Relaxed crystal structures

GdIr3 (R-3m), relaxed in r2SCAN:
{"group": "R-3m", "cell": {"a": 5.294, "c": 26.258}, "sites": [["Gd", "3a", 0, 0, 0], ["Gd", "6c", 0, 0, 0.1393], ["Ir", "3b", 0, 0, 0.5], ["Ir", "6c", 0, 0, 0.3323], ["Ir", "18h", 0.1655, 0.8345, 0.4148]]}

GdIrBi (Pnma), relaxed in r2SCAN:
{"group": "Pnma", "cell": {"a": 7.293, "b": 4.597, "c": 8.202}, "sites": [["Gd", "4c", 0.0102, 0.25, 0.6846], ["Ir", "4c", 0.276, 0.25, 0.4119], ["Bi", "4c", 0.1695, 0.25, 0.0885]]}

GdIr2 (Fd-3m), relaxed in PBE:
{"group": "Fd-3m", "origin": 2, "cell": {"a": 7.607}, "sites": [["Gd", "8a", 0.125, 0.125, 0.125], ["Ir", "16d", 0.5, 0.5, 0.5]]}

GdAcIr3Ga (R3m), relaxed in r2SCAN:
{"group": "R3m", "cell": {"a": 5.707, "c": 12.248}, "sites": [["Gd", "3a", 0, 0, 0.375], ["Ac", "3a", 0, 0, 0.632], ["Ga", "3a", 0, 0, 0.0096], ["Ir", "9b", 0.4994, 0.5006, 0.5079]]}

GdYIr3Ga (R3m), relaxed in r2SCAN:
{"group": "R3m", "cell": {"a": 5.562, "c": 12.051}, "sites": [["Gd", "3a", 0, 0, 0.3733], ["Y", "3a", 0, 0, 0.6267], ["Ga", "3a", 0, 0, 0.0001], ["Ir", "9b", 0.5, 0.5, 0.5001]]}

GdYIr3Ga (R3m), relaxed in PBE:
{"group": "R3m", "cell": {"a": 5.581, "c": 12.185}, "sites": [["Gd", "3a", 0, 0, 0.3733], ["Y", "3a", 0, 0, 0.6266], ["Ga", "3a", 0, 0, 0.0003], ["Ir", "9b", 0.5, 0.5, 0.5002]]}
